Relaxed structures: Im-3m Nb(110) on F-43m CdS(110)

6 cells of Nb(110) on 2 of CdS(110), with [1-1-1] along [001]; the film is strained by +2.7% and +2.7% in the plane and −4.1% along its normal. The learned potential PET-MAD placed the film on the substrate, for up to three pairs of terminations. DFT then relaxed up to 6 Å on each side of the interface, with the rest of the substrate held and the rest of the film rigid, and the same atoms of each slab alone.

The strained slab of Im-3m Nb(110) alone (Nb30), relaxed in r2SCAN+rVV10:
30
Lattice="0 5.862 0 -8.2902 0 0 0 0 22.4" pbc="T T F"
Nb -7.128 0.119 6.832
Nb -1.6 1.095 6.832
Nb -4.363 2.072 6.832
Nb -7.127 3.049 6.832
Nb -1.601 4.026 6.832
Nb -4.364 5.003 6.832
Nb -2.976 0.121 8.972
Nb -5.739 1.098 8.972
Nb -0.213 2.075 8.972
Nb -2.976 3.052 8.972
Nb -5.74 4.029 8.971
Nb -0.213 5.006 8.972
Nb -7.117 0.125 11.202
Nb -1.59 1.102 11.202
Nb -4.353 2.079 11.202
Nb -7.117 3.056 11.202
Nb -1.59 4.033 11.202
Nb -4.353 5.01 11.202
Nb -2.974 0.124 13.473
Nb -5.737 1.101 13.473
Nb -0.21 2.078 13.473
Nb -2.974 3.055 13.473
Nb -5.737 4.032 13.473
Nb -0.21 5.009 13.473
Nb -7.121 0.119 15.615
Nb -1.595 1.097 15.615
Nb -4.358 2.074 15.615
Nb -7.121 3.05 15.615
Nb -1.595 4.027 15.615
Nb -4.358 5.005 15.615
